Relaxed structures from a DFT study of the etch step *NbOCl + *Cl → NbOCl2(g) (the Nb is an adatom, and takes Cl from the terrace) on Nb(110) with 4.9 Cl per nm² on its terrace

They can include metastable forms and reference structures, such as a clean host or a free molecule. Learned potentials proposed many of the starting structures, and made any amorphous part.

A slab (Cl7Nb65O), relaxed in r2SCAN+rVV10 with the first 32 atoms held:
73
Lattice="11.4108 0 0 -3.8036 10.7582 0 0 0 22.5" pbc="T T F"
Nb 0.951 1.345 6
Nb 3.804 1.345 6
Nb 6.656 1.345 6
Nb 9.509 1.345 6
Nb 0 4.034 6
Nb 2.853 4.034 6
Nb 5.705 4.034 6
Nb 8.558 4.034 6
Nb -0.951 6.724 6
Nb 1.902 6.724 6
Nb 4.755 6.724 6
Nb 7.607 6.724 6
Nb -1.902 9.413 6
Nb 0.951 9.413 6
Nb 3.804 9.413 6
Nb 6.656 9.413 6
Nb 0 0 8.329
Nb 2.853 0 8.329
Nb 5.705 0 8.329
Nb 8.558 0 8.329
Nb -0.951 2.69 8.329
Nb 1.902 2.69 8.329
Nb 4.755 2.69 8.329
Nb 7.607 2.69 8.329
Nb -1.902 5.379 8.329
Nb 0.951 5.379 8.329
Nb 3.804 5.379 8.329
Nb 6.656 5.379 8.329
Nb -2.853 8.069 8.329
Nb 0 8.069 8.329
Nb 2.853 8.069 8.329
Nb 5.705 8.069 8.329
Nb 1.931 6.774 10.545
Nb 0.948 1.304 10.637
Nb -0.059 3.979 10.567
Nb 2.877 4.013 10.61
Nb -1.017 6.783 10.625
Nb -1.913 9.434 10.639
Nb 3.83 1.343 10.669
Nb 6.68 1.334 10.69
Nb 9.532 1.351 10.672
Nb 5.718 4.007 10.672
Nb 8.544 4.04 10.705
Nb 4.767 6.731 10.657
Nb 7.587 6.713 10.662
Nb 0.947 9.438 10.672
Nb 3.803 9.418 10.653
Nb 6.646 9.412 10.703
Nb 0.907 5.517 12.568
Nb 7.644 2.626 12.941
Nb 1.877 2.701 12.876
Nb 3.741 5.346 12.934
Nb -0.041 8.143 12.888
Nb 8.607 0.016 13.027
Nb 0.064 0.061 13.012
Nb -1.916 5.42 13.047
Nb 2.787 8.002 12.975
Nb 5.625 8.047 12.987
Nb 8.521 8.05 13.016
Nb 1.994 10.704 13.038
Nb 4.75 2.653 13.133
Nb -0.88 2.795 13.116
Nb 6.611 5.342 13.05
Nb -0.881 10.755 13.063
O 3.164 3.805 14.262
Nb 1.293 4.56 14.736
Cl 9.976 1.014 14.908
Cl 6.377 3.644 14.927
Cl 7.1 7.039 14.893
Cl 3.698 9.392 14.862
Cl -2.261 9.673 14.885
Cl 4.376 0.877 14.972
Cl -1.134 4.341 15.357

A slab (Cl7Nb65O), relaxed in r2SCAN+rVV10 with the first 32 atoms held:
73
Lattice="11.4108 0 0 -3.8036 10.7582 0 0 0 22.5" pbc="T T F"
Nb 0.951 1.345 6
Nb 3.804 1.345 6
Nb 6.656 1.345 6
Nb 9.509 1.345 6
Nb 0 4.034 6
Nb 2.853 4.034 6
Nb 5.705 4.034 6
Nb 8.558 4.034 6
Nb -0.951 6.724 6
Nb 1.902 6.724 6
Nb 4.755 6.724 6
Nb 7.607 6.724 6
Nb -1.902 9.413 6
Nb 0.951 9.413 6
Nb 3.804 9.413 6
Nb 6.656 9.413 6
Nb 0 0 8.329
Nb 2.853 0 8.329
Nb 5.705 0 8.329
Nb 8.558 0 8.329
Nb -0.951 2.69 8.329
Nb 1.902 2.69 8.329
Nb 4.755 2.69 8.329
Nb 7.607 2.69 8.329
Nb -1.902 5.379 8.329
Nb 0.951 5.379 8.329
Nb 3.804 5.379 8.329
Nb 6.656 5.379 8.329
Nb -2.853 8.069 8.329
Nb 0 8.069 8.329
Nb 2.853 8.069 8.329
Nb 5.705 8.069 8.329
Nb 9.5 1.338 10.59
Nb 6.661 1.352 10.593
Nb 5.741 4.03 10.62
Nb 4.752 6.732 10.569
Nb 7.661 6.708 10.649
Nb 1.848 6.768 10.61
Nb 3.815 1.336 10.686
Nb 0.956 1.355 10.651
Nb -0.009 4.048 10.681
Nb 2.831 4.027 10.653
Nb 8.59 4.013 10.657
Nb -0.961 6.718 10.654
Nb -1.893 9.405 10.714
Nb 0.95 9.447 10.68
Nb 3.77 9.42 10.672
Nb 6.651 9.401 10.673
Nb 3.72 5.407 12.757
Nb 8.564 0.034 12.95
Nb 5.773 0.111 12.93
Nb 11.356 0.091 12.89
Nb 7.679 2.566 12.939
Nb 6.693 5.321 12.946
Nb 5.74 8.001 12.87
Nb 10.439 2.61 12.951
Nb 1.841 2.703 12.991
Nb 0.97 5.442 12.994
Nb -0.009 8.022 13.004
Nb 2.783 8.077 13.011
Nb 2.892 0.055 13.12
Nb 4.823 2.777 13.053
Nb -1.839 5.354 13.058
Nb -2.822 8.043 13.086
O 5.13 4.56 14.222
Cl 0.292 3.797 14.839
Nb 4.79 6.51 14.762
Cl 0.941 9.555 14.815
Cl 3.281 1.919 14.924
Cl 8.127 4.164 14.852
Cl 4.41 9.051 14.93
Cl -2.656 9.933 14.883
Cl -1.339 6.971 14.965

A slab (Cl7Nb65O), relaxed in r2SCAN+rVV10 with the first 32 atoms held:
73
Lattice="11.4108 0 0 -3.8036 10.7582 0 0 0 22.5" pbc="T T F"
Nb 0.951 1.345 6
Nb 3.804 1.345 6
Nb 6.656 1.345 6
Nb 9.509 1.345 6
Nb 0 4.034 6
Nb 2.853 4.034 6
Nb 5.705 4.034 6
Nb 8.558 4.034 6
Nb -0.951 6.724 6
Nb 1.902 6.724 6
Nb 4.755 6.724 6
Nb 7.607 6.724 6
Nb -1.902 9.413 6
Nb 0.951 9.413 6
Nb 3.804 9.413 6
Nb 6.656 9.413 6
Nb 0 0 8.329
Nb 2.853 0 8.329
Nb 5.705 0 8.329
Nb 8.558 0 8.329
Nb -0.951 2.69 8.329
Nb 1.902 2.69 8.329
Nb 4.755 2.69 8.329
Nb 7.607 2.69 8.329
Nb -1.902 5.379 8.329
Nb 0.951 5.379 8.329
Nb 3.804 5.379 8.329
Nb 6.656 5.379 8.329
Nb -2.853 8.069 8.329
Nb 0 8.069 8.329
Nb 2.853 8.069 8.329
Nb 5.705 8.069 8.329
Nb 2.82 4.03 10.65
Nb 5.727 4.01 10.629
Nb 8.607 4.045 10.612
Nb 0.001 4.052 10.639
Nb -0.973 6.714 10.612
Nb 4.758 6.739 10.581
Nb 7.633 6.713 10.604
Nb 1.874 6.765 10.601
Nb 0.945 1.35 10.691
Nb 3.811 1.342 10.711
Nb 9.505 1.317 10.651
Nb 6.672 1.357 10.663
Nb -1.894 9.418 10.685
Nb 0.93 9.423 10.673
Nb 3.771 9.43 10.69
Nb 6.671 9.401 10.691
Nb 3.729 5.412 12.792
Nb 5.699 0.052 12.95
Nb 1.842 2.735 12.949
Nb 7.723 2.722 12.865
Nb 6.707 5.31 12.879
Nb -0.048 8.003 12.896
Nb 5.754 8.025 12.89
Nb 0.02 0.002 13.003
Nb 10.428 2.657 13.041
Nb -1.855 5.364 12.971
Nb 0.952 5.483 12.958
Nb 8.587 7.975 13.01
Nb 2.803 8.095 13.026
Nb 8.567 0.037 13.092
Nb 2.886 0.06 13.125
Nb 4.792 2.765 13.1
O 5.207 4.571 14.245
Cl 6.631 1.553 14.836
Cl -0.205 4.285 14.849
Nb 4.906 6.496 14.787
Cl 0.942 9.342 14.809
Cl -2.446 9.612 14.896
Cl 10.102 1.004 14.954
Cl 3.127 1.908 14.955
Cl 4.366 8.947 15.014

A slab (Cl7Nb65O), relaxed in r2SCAN+rVV10 with the first 32 atoms held:
73
Lattice="11.4108 0 0 -3.8036 10.7582 0 0 0 25" pbc="T T F"
Nb 0.951 1.345 6
Nb 3.804 1.345 6
Nb 6.656 1.345 6
Nb 9.509 1.345 6
Nb 0 4.034 6
Nb 2.853 4.034 6
Nb 5.705 4.034 6
Nb 8.558 4.034 6
Nb -0.951 6.724 6
Nb 1.902 6.724 6
Nb 4.755 6.724 6
Nb 7.607 6.724 6
Nb -1.902 9.413 6
Nb 0.951 9.413 6
Nb 3.804 9.413 6
Nb 6.656 9.413 6
Nb 0 0 8.329
Nb 2.853 0 8.329
Nb 5.705 0 8.329
Nb 8.558 0 8.329
Nb -0.951 2.69 8.329
Nb 1.902 2.69 8.329
Nb 4.755 2.69 8.329
Nb 7.607 2.69 8.329
Nb -1.902 5.379 8.329
Nb 0.951 5.379 8.329
Nb 3.804 5.379 8.329
Nb 6.656 5.379 8.329
Nb -2.853 8.069 8.329
Nb 0 8.069 8.329
Nb 2.853 8.069 8.329
Nb 5.705 8.069 8.329
Nb 9.502 1.339 10.592
Nb 6.661 1.351 10.592
Nb 5.741 4.03 10.618
Nb 4.752 6.731 10.569
Nb 7.662 6.707 10.648
Nb 1.849 6.767 10.612
Nb 3.814 1.337 10.685
Nb 0.958 1.355 10.651
Nb -0.007 4.048 10.684
Nb 2.832 4.026 10.654
Nb 8.591 4.012 10.657
Nb -0.958 6.718 10.653
Nb -1.894 9.405 10.713
Nb 0.95 9.446 10.68
Nb 3.77 9.419 10.671
Nb 6.65 9.402 10.672
Nb 3.722 5.406 12.757
Nb 8.562 0.033 12.948
Nb 5.775 0.108 12.929
Nb 11.357 0.091 12.89
Nb 7.676 2.561 12.937
Nb 6.696 5.318 12.944
Nb 5.74 8.001 12.868
Nb 10.44 2.614 12.956
Nb 1.843 2.701 12.992
Nb 0.968 5.439 12.997
Nb -0.008 8.023 13.004
Nb 2.783 8.071 13.013
Nb 2.893 0.05 13.122
Nb 4.826 2.776 13.052
Nb -1.841 5.357 13.054
Nb -2.821 8.042 13.084
O 5.134 4.559 14.223
Cl 0.308 3.789 14.846
Cl 8.137 4.157 14.849
Nb 4.797 6.509 14.76
Cl 0.943 9.552 14.816
Cl 3.285 1.915 14.923
Cl 4.412 9.05 14.93
Cl -2.656 9.931 14.883
Cl -1.336 6.967 14.962

A slab (Cl5Nb64), relaxed in r2SCAN+rVV10 with the first 32 atoms held:
69
Lattice="11.4108 0 0 -3.8036 10.7582 0 0 0 25" pbc="T T F"
Nb 0.951 1.345 6
Nb 3.804 1.345 6
Nb 6.656 1.345 6
Nb 9.509 1.345 6
Nb 0 4.034 6
Nb 2.853 4.034 6
Nb 5.705 4.034 6
Nb 8.558 4.034 6
Nb -0.951 6.724 6
Nb 1.902 6.724 6
Nb 4.755 6.724 6
Nb 7.607 6.724 6
Nb -1.902 9.413 6
Nb 0.951 9.413 6
Nb 3.804 9.413 6
Nb 6.656 9.413 6
Nb 0 0 8.329
Nb 2.853 0 8.329
Nb 5.705 0 8.329
Nb 8.558 0 8.329
Nb -0.951 2.69 8.329
Nb 1.902 2.69 8.329
Nb 4.755 2.69 8.329
Nb 7.607 2.69 8.329
Nb -1.902 5.379 8.329
Nb 0.951 5.379 8.329
Nb 3.804 5.379 8.329
Nb 6.656 5.379 8.329
Nb -2.853 8.069 8.329
Nb 0 8.069 8.329
Nb 2.853 8.069 8.329
Nb 5.705 8.069 8.329
Nb 9.492 1.346 10.608
Nb 6.669 1.363 10.597
Nb 5.72 4.037 10.612
Nb 8.55 4.02 10.604
Nb 4.754 6.72 10.627
Nb 7.603 6.73 10.645
Nb 3.801 9.404 10.648
Nb 3.82 1.317 10.707
Nb 0.947 1.357 10.705
Nb -0.005 4.049 10.71
Nb 2.859 4.016 10.679
Nb -0.969 6.708 10.675
Nb 1.903 6.731 10.659
Nb -1.894 9.405 10.736
Nb 0.957 9.419 10.67
Nb 6.652 9.425 10.65
Nb 3.835 5.365 12.828
Nb 5.681 8.074 12.836
Nb 5.843 0.021 12.904
Nb 8.543 0.028 12.87
Nb 11.288 0.067 12.896
Nb 7.587 2.705 12.878
Nb 6.667 5.389 12.853
Nb 9.368 5.352 12.928
Nb 2.889 8.012 12.934
Nb 4.834 2.644 12.952
Nb 1.909 2.717 12.98
Nb 10.367 2.695 12.957
Nb 1.012 5.391 12.987
Nb 0.049 7.994 12.954
Nb 8.531 8.074 13.032
Nb -0.903 10.717 13.101
Cl 0.347 3.698 14.83
Cl -1.265 6.831 14.823
Cl 1.104 9.405 14.794
Cl 3.393 1.817 14.874
Cl -2.622 9.909 14.864

A slab (Cl5Nb64), relaxed in r2SCAN+rVV10 with the first 32 atoms held:
69
Lattice="11.4108 0 0 -3.8036 10.7582 0 0 0 25" pbc="T T F"
Nb 0.951 1.345 6
Nb 3.804 1.345 6
Nb 6.656 1.345 6
Nb 9.509 1.345 6
Nb 0 4.034 6
Nb 2.853 4.034 6
Nb 5.705 4.034 6
Nb 8.558 4.034 6
Nb -0.951 6.724 6
Nb 1.902 6.724 6
Nb 4.755 6.724 6
Nb 7.607 6.724 6
Nb -1.902 9.413 6
Nb 0.951 9.413 6
Nb 3.804 9.413 6
Nb 6.656 9.413 6
Nb 0 0 8.329
Nb 2.853 0 8.329
Nb 5.705 0 8.329
Nb 8.558 0 8.329
Nb -0.951 2.69 8.329
Nb 1.902 2.69 8.329
Nb 4.755 2.69 8.329
Nb 7.607 2.69 8.329
Nb -1.902 5.379 8.329
Nb 0.951 5.379 8.329
Nb 3.804 5.379 8.329
Nb 6.656 5.379 8.329
Nb -2.853 8.069 8.329
Nb 0 8.069 8.329
Nb 2.853 8.069 8.329
Nb 5.705 8.069 8.329
Nb 9.511 1.349 10.597
Nb 1.898 6.72 10.597
Nb 7.603 6.726 10.597
Nb 0.96 1.343 10.664
Nb 3.814 1.337 10.654
Nb 6.658 1.341 10.68
Nb -0.005 4.038 10.699
Nb 2.857 4.026 10.664
Nb 5.703 4.042 10.679
Nb 8.547 4.037 10.653
Nb -0.958 6.734 10.653
Nb 4.759 6.725 10.659
Nb -1.911 9.412 10.68
Nb 0.955 9.412 10.68
Nb 3.811 9.408 10.691
Nb 6.657 9.409 10.658
Nb 1.912 2.683 12.815
Nb 7.648 2.656 12.823
Nb 0.045 8.042 12.823
Nb 11.369 0.033 12.922
Nb 8.63 0.056 12.946
Nb 3.758 5.407 12.923
Nb 9.439 5.428 12.924
Nb 2.824 7.982 12.946
Nb 5.752 8.035 12.866
Nb 10.399 2.636 12.959
Nb 6.695 5.447 12.961
Nb 0.981 5.454 12.959
Nb 8.507 8.009 12.961
Nb 1.932 10.737 13.017
Nb 2.878 0.046 13.053
Nb 4.719 2.65 13.053
Cl -0.383 4.305 14.781
Cl 5.333 4.387 14.822
Cl 3.677 9.502 14.782
Cl -2.358 9.646 14.823
Cl 4.368 0.946 14.959

A slab (Cl5Nb64), relaxed in r2SCAN+rVV10 with the first 32 atoms held:
69
Lattice="11.4108 0 0 -3.8036 10.7582 0 0 0 25" pbc="T T F"
Nb 0.951 1.345 6
Nb 3.804 1.345 6
Nb 6.656 1.345 6
Nb 9.509 1.345 6
Nb 0 4.034 6
Nb 2.853 4.034 6
Nb 5.705 4.034 6
Nb 8.558 4.034 6
Nb -0.951 6.724 6
Nb 1.902 6.724 6
Nb 4.755 6.724 6
Nb 7.607 6.724 6
Nb -1.902 9.413 6
Nb 0.951 9.413 6
Nb 3.804 9.413 6
Nb 6.656 9.413 6
Nb 0 0 8.329
Nb 2.853 0 8.329
Nb 5.705 0 8.329
Nb 8.558 0 8.329
Nb -0.951 2.69 8.329
Nb 1.902 2.69 8.329
Nb 4.755 2.69 8.329
Nb 7.607 2.69 8.329
Nb -1.902 5.379 8.329
Nb 0.951 5.379 8.329
Nb 3.804 5.379 8.329
Nb 6.656 5.379 8.329
Nb -2.853 8.069 8.329
Nb 0 8.069 8.329
Nb 2.853 8.069 8.329
Nb 5.705 8.069 8.329
Nb 8.561 4.031 10.594
Nb 0.955 9.413 10.594
Nb 6.657 9.413 10.594
Nb 0.952 1.335 10.676
Nb 6.648 1.349 10.697
Nb 9.51 1.346 10.655
Nb 3.794 1.36 10.672
Nb 0.009 4.033 10.684
Nb 2.844 4.041 10.653
Nb 5.689 4.038 10.671
Nb -0.946 6.722 10.691
Nb 1.906 6.716 10.684
Nb 4.765 6.727 10.676
Nb 7.613 6.725 10.652
Nb -1.899 9.409 10.652
Nb 3.802 9.41 10.655
Nb 10.423 2.728 12.841
Nb 2.803 8.092 12.844
Nb 4.735 2.703 12.903
Nb 7.666 2.756 12.945
Nb 9.456 5.313 12.945
Nb 6.702 5.353 12.899
Nb 0.046 8.142 12.946
Nb 8.509 8.106 12.854
Nb -0.91 10.725 12.901
Nb 1.858 10.681 12.944
Nb 4.813 10.715 12.88
Nb 1.941 2.72 13.044
Nb 3.788 5.332 13.043
Nb 0.934 5.392 13.025
Nb 5.751 8.138 12.955
Nb 7.56 10.691 12.956
Cl 1.324 0.987 14.814
Cl 6.345 1.565 14.768
Cl 5.218 6.493 14.812
Cl -0.815 6.628 14.783
Cl 2.32 4.411 14.959

A slab (Cl5Nb64), relaxed in r2SCAN+rVV10 with the first 32 atoms held:
69
Lattice="11.4108 0 0 -3.8036 10.7582 0 0 0 25" pbc="T T F"
Nb 0.951 1.345 6
Nb 3.804 1.345 6
Nb 6.656 1.345 6
Nb 9.509 1.345 6
Nb 0 4.034 6
Nb 2.853 4.034 6
Nb 5.705 4.034 6
Nb 8.558 4.034 6
Nb -0.951 6.724 6
Nb 1.902 6.724 6
Nb 4.755 6.724 6
Nb 7.607 6.724 6
Nb -1.902 9.413 6
Nb 0.951 9.413 6
Nb 3.804 9.413 6
Nb 6.656 9.413 6
Nb 0 0 8.329
Nb 2.853 0 8.329
Nb 5.705 0 8.329
Nb 8.558 0 8.329
Nb -0.951 2.69 8.329
Nb 1.902 2.69 8.329
Nb 4.755 2.69 8.329
Nb 7.607 2.69 8.329
Nb -1.902 5.379 8.329
Nb 0.951 5.379 8.329
Nb 3.804 5.379 8.329
Nb 6.656 5.379 8.329
Nb -2.853 8.069 8.329
Nb 0 8.069 8.329
Nb 2.853 8.069 8.329
Nb 5.705 8.069 8.329
Nb 9.489 1.349 10.609
Nb 6.663 1.361 10.602
Nb 5.721 4.04 10.608
Nb 8.55 4.02 10.604
Nb 4.756 6.72 10.626
Nb 7.603 6.729 10.645
Nb 3.803 9.405 10.65
Nb 3.82 1.319 10.702
Nb 0.948 1.359 10.707
Nb 2.861 4.015 10.676
Nb -0.003 4.053 10.714
Nb -0.966 6.712 10.679
Nb 1.905 6.729 10.661
Nb -1.895 9.405 10.729
Nb 0.959 9.422 10.674
Nb 6.652 9.426 10.65
Nb 3.841 5.359 12.831
Nb 5.687 8.073 12.837
Nb 5.833 0.024 12.922
Nb 8.54 0.031 12.863
Nb 11.289 0.066 12.893
Nb 7.582 2.707 12.878
Nb 6.669 5.391 12.857
Nb 9.371 5.353 12.925
Nb 2.893 8.013 12.94
Nb 1.926 2.713 12.98
Nb 4.834 2.659 12.951
Nb 10.371 2.699 12.955
Nb 1.014 5.394 12.99
Nb 0.051 8.019 12.963
Nb 8.532 8.07 13.031
Nb -0.925 10.723 13.083
Cl 0.368 3.686 14.827
Cl -1.24 6.822 14.819
Cl 1.292 9.274 14.812
Cl 3.429 1.77 14.871
Cl -2.613 9.907 14.863

A slab (Cl7Nb65O), relaxed in r2SCAN+rVV10 with the first 32 atoms held:
73
Lattice="11.4108 0 0 -3.8036 10.7582 0 0 0 25" pbc="T T F"
Nb 0.951 1.345 6
Nb 3.804 1.345 6
Nb 6.656 1.345 6
Nb 9.509 1.345 6
Nb 0 4.034 6
Nb 2.853 4.034 6
Nb 5.705 4.034 6
Nb 8.558 4.034 6
Nb -0.951 6.724 6
Nb 1.902 6.724 6
Nb 4.755 6.724 6
Nb 7.607 6.724 6
Nb -1.902 9.413 6
Nb 0.951 9.413 6
Nb 3.804 9.413 6
Nb 6.656 9.413 6
Nb 0 0 8.329
Nb 2.853 0 8.329
Nb 5.705 0 8.329
Nb 8.558 0 8.329
Nb -0.951 2.69 8.329
Nb 1.902 2.69 8.329
Nb 4.755 2.69 8.329
Nb 7.607 2.69 8.329
Nb -1.902 5.379 8.329
Nb 0.951 5.379 8.329
Nb 3.804 5.379 8.329
Nb 6.656 5.379 8.329
Nb -2.853 8.069 8.329
Nb 0 8.069 8.329
Nb 2.853 8.069 8.329
Nb 5.705 8.069 8.329
Nb 3.852 1.303 10.633
Nb 9.52 1.375 10.647
Nb 2.884 4.024 10.569
Nb 5.718 4.012 10.641
Nb 8.531 4.027 10.63
Nb -0.011 4.061 10.629
Nb 1.864 6.737 10.613
Nb 0.973 9.431 10.624
Nb 3.813 9.399 10.639
Nb 0.947 1.316 10.651
Nb 6.692 1.338 10.692
Nb 4.75 6.722 10.701
Nb 7.601 6.741 10.669
Nb -0.979 6.759 10.677
Nb -1.909 9.422 10.675
Nb 6.64 9.427 10.671
Nb 1.948 2.619 12.755
Nb 0.894 5.402 12.93
Nb 3.75 5.374 12.896
Nb 9.384 5.351 12.868
Nb 0.039 8.173 12.909
Nb 8.613 0.061 13.012
Nb 4.841 2.617 13.03
Nb 7.673 2.718 13.006
Nb 6.687 5.376 13.036
Nb 2.796 8.02 12.95
Nb 5.682 8.173 13.009
Nb 2.011 10.675 12.985
Nb 7.576 10.756 12.95
Nb -0.86 2.807 13.066
Nb 8.507 8.104 13.111
Nb -0.885 10.737 13.092
O 0.68 3.701 14.244
Cl -0.888 6.649 14.733
Nb 2.64 4.011 14.754
Cl 3.914 9.266 14.83
Cl 9.156 1.692 14.929
Cl 6.983 7.099 14.929
Cl -2.453 9.922 14.941
Cl 4.503 0.85 14.951
Cl 5.167 4.315 14.989

A slab (Cl7Nb65O), relaxed in r2SCAN+rVV10 with the first 32 atoms held:
73
Lattice="11.4108 0 0 -3.8036 10.7582 0 0 0 25" pbc="T T F"
Nb 0.951 1.345 6
Nb 3.804 1.345 6
Nb 6.656 1.345 6
Nb 9.509 1.345 6
Nb 0 4.034 6
Nb 2.853 4.034 6
Nb 5.705 4.034 6
Nb 8.558 4.034 6
Nb -0.951 6.724 6
Nb 1.902 6.724 6
Nb 4.755 6.724 6
Nb 7.607 6.724 6
Nb -1.902 9.413 6
Nb 0.951 9.413 6
Nb 3.804 9.413 6
Nb 6.656 9.413 6
Nb 0 0 8.329
Nb 2.853 0 8.329
Nb 5.705 0 8.329
Nb 8.558 0 8.329
Nb -0.951 2.69 8.329
Nb 1.902 2.69 8.329
Nb 4.755 2.69 8.329
Nb 7.607 2.69 8.329
Nb -1.902 5.379 8.329
Nb 0.951 5.379 8.329
Nb 3.804 5.379 8.329
Nb 6.656 5.379 8.329
Nb -2.853 8.069 8.329
Nb 0 8.069 8.329
Nb 2.853 8.069 8.329
Nb 5.705 8.069 8.329
Nb 3.816 1.301 10.583
Nb 2.853 4.032 10.557
Nb 5.742 4.024 10.632
Nb 8.54 4.023 10.646
Nb 1.858 6.732 10.609
Nb 4.778 6.742 10.65
Nb 0.972 9.429 10.625
Nb 3.811 9.394 10.642
Nb 0.931 1.34 10.67
Nb 6.698 1.323 10.679
Nb 9.517 1.373 10.654
Nb -0.033 4.083 10.659
Nb -0.971 6.743 10.689
Nb 7.61 6.73 10.693
Nb -1.9 9.407 10.701
Nb 6.648 9.413 10.675
Nb 3.813 5.396 12.741
Nb 1.939 2.747 12.819
Nb 4.837 2.577 12.881
Nb 9.424 5.326 12.896
Nb 0.072 8.123 12.933
Nb 1.99 10.651 12.89
Nb 7.557 10.748 12.917
Nb 8.61 0.033 13.028
Nb 2.949 0.119 13.048
Nb 0.941 5.454 13.021
Nb 2.79 8.037 12.955
Nb 5.683 8.11 13.039
Nb 7.673 2.706 13.056
Nb -0.937 2.762 13.058
Nb 6.65 5.367 13.12
Nb 8.536 8.101 13.136
O 3.341 1.872 14.248
Nb 3.361 3.921 14.776
Cl -0.953 6.704 14.776
Cl 3.998 9.198 14.847
Cl 9.182 1.639 14.948
Cl -2.426 9.988 14.901
Cl 5.988 3.593 15.035
Cl 0.816 3.7 14.997
Cl 6.996 7.089 14.984

A slab (Cl7Nb65O), relaxed in r2SCAN+rVV10 with the first 32 atoms held:
73
Lattice="11.4108 0 0 -3.8036 10.7582 0 0 0 25" pbc="T T F"
Nb 0.951 1.345 6
Nb 3.804 1.345 6
Nb 6.656 1.345 6
Nb 9.509 1.345 6
Nb 0 4.034 6
Nb 2.853 4.034 6
Nb 5.705 4.034 6
Nb 8.558 4.034 6
Nb -0.951 6.724 6
Nb 1.902 6.724 6
Nb 4.755 6.724 6
Nb 7.607 6.724 6
Nb -1.902 9.413 6
Nb 0.951 9.413 6
Nb 3.804 9.413 6
Nb 6.656 9.413 6
Nb 0 0 8.329
Nb 2.853 0 8.329
Nb 5.705 0 8.329
Nb 8.558 0 8.329
Nb -0.951 2.69 8.329
Nb 1.902 2.69 8.329
Nb 4.755 2.69 8.329
Nb 7.607 2.69 8.329
Nb -1.902 5.379 8.329
Nb 0.951 5.379 8.329
Nb 3.804 5.379 8.329
Nb 6.656 5.379 8.329
Nb -2.853 8.069 8.329
Nb 0 8.069 8.329
Nb 2.853 8.069 8.329
Nb 5.705 8.069 8.329
Nb 3.801 1.274 10.6
Nb 6.702 1.323 10.623
Nb 2.816 4.045 10.627
Nb 5.736 4.049 10.557
Nb 8.612 4.045 10.606
Nb 4.732 6.726 10.649
Nb 1.908 6.775 10.627
Nb 9.529 1.316 10.65
Nb 0.957 1.356 10.667
Nb 0.005 4.036 10.675
Nb -0.974 6.72 10.677
Nb 7.579 6.725 10.692
Nb -1.916 9.407 10.685
Nb 0.975 9.405 10.659
Nb 3.825 9.412 10.7
Nb 6.632 9.421 10.674
Nb 4.757 2.578 12.659
Nb 0.975 5.516 12.843
Nb 10.468 2.644 12.936
Nb 7.709 2.682 12.928
Nb 6.689 5.264 12.918
Nb 8.488 8.071 12.932
Nb -0.892 10.734 12.924
Nb 0.021 0.065 13.039
Nb 3.724 5.325 13.003
Nb 9.465 5.349 13.049
Nb 5.62 7.987 13.039
Nb 2.826 8.095 13.002
Nb 4.811 10.741 13.035
Nb 5.779 0.031 13.099
Nb 1.962 2.769 13.085
Nb -0.031 8.083 13.073
O 3.634 3.616 14.241
Nb 5.671 3.437 14.787
Cl 0.112 4.08 14.771
Cl 1.636 0.891 14.908
Cl -1.589 7.14 14.899
Cl 6.374 9.566 14.883
Cl 5.305 6.085 15.016
Cl 1.379 9.112 14.95
Cl 7.157 1.328 15.09
